Relaxed point defects in Zr6Ga2C (P21/c)

Each is one defect in a periodic cell, named by the atoms that it adds and removes. Nearby atoms may have rearranged, and its site needn't be the most stable one. Unless it was free, the lattice is the bulk crystal's, which may come from another functional.

Yb in place of one Zr atom (C8Ga16YbZr47, net moment 9.6 μB), relaxed in r2SCAN:
72
Lattice="-11.5834 0 0.0138 -5.5952 7.0729 8.7165 22.7737 0 -17.4467" pbc="T T T"
Zr 16.386 0.179 -15.213
Yb 10.603 0.15 -15.102
Zr 7.543 1.448 -13.502
Zr 13.353 1.434 -13.484
Zr 16.141 2.359 -12.695
Zr 10.337 2.407 -12.646
Ga 8.86 0.791 -10.954
Ga 14.648 0.793 -10.955
Zr 7.75 3.342 -10.87
Zr 13.57 3.35 -10.863
Ga 16.703 4.324 -10.87
Ga 10.939 4.343 -10.845
Zr 10.548 2.12 -9.156
Zr 4.755 2.119 -9.15
Zr 9.454 5.894 -9.108
Zr 15.252 5.907 -9.133
C 5.597 0.016 -8.72
C 11.383 0.006 -8.729
C 11.402 7.072 -8.719
Zr 1.755 1.184 -8.319
Zr 7.546 1.189 -8.32
Zr 6.477 4.97 -8.326
Zr 12.251 4.954 -8.312
Ga 0.281 2.753 -6.584
Ga 6.048 2.774 -6.597
Zr 3.39 3.706 -6.57
Zr 9.236 3.731 -6.583
Zr -0.83 0.209 -6.5
Zr 4.958 0.215 -6.501
Ga 2.275 6.275 -6.467
Ga 8.16 6.284 -6.482
Zr -3.836 1.435 -4.783
Zr 1.948 1.409 -4.778
Zr 0.838 4.7 -4.74
Zr 6.672 4.684 -4.734
C -2.979 3.532 -4.342
C 2.785 3.514 -4.343
Zr -1.038 2.355 -3.952
Zr 4.746 2.356 -3.959
Zr 3.613 5.597 -3.877
Zr 9.442 5.647 -3.926
Ga -2.529 0.781 -2.23
Ga 3.272 0.786 -2.219
Zr 0.632 6.882 -2.222
Zr 6.419 6.873 -2.231
Zr -3.603 3.337 -2.117
Zr 2.157 3.323 -2.12
Ga -0.468 4.319 -2.115
Ga 5.347 4.31 -2.12
Zr -6.633 2.105 -0.409
Zr -0.824 2.091 -0.427
Zr -1.95 5.91 -0.4
Zr 3.84 5.898 -0.413
Zr -9.637 1.15 0.41
Zr -3.835 1.18 0.406
Zr -4.948 4.969 0.432
Zr 0.836 4.985 0.422
Ga -11.091 2.792 2.126
Ga -5.34 2.755 2.127
Zr -7.976 3.735 2.138
Zr -2.159 3.77 2.14
Ga -9.051 6.297 2.234
Ga -3.263 6.299 2.228
Zr -4.753 4.718 3.944
Zr -10.542 4.733 3.971
C -2.799 3.557 4.35
C -8.594 3.548 4.361
Zr -7.746 5.658 4.773
Zr -1.96 5.662 4.794
Zr -4.953 6.865 6.439
Zr -10.755 6.895 6.506
C -5.574 7.06 8.657
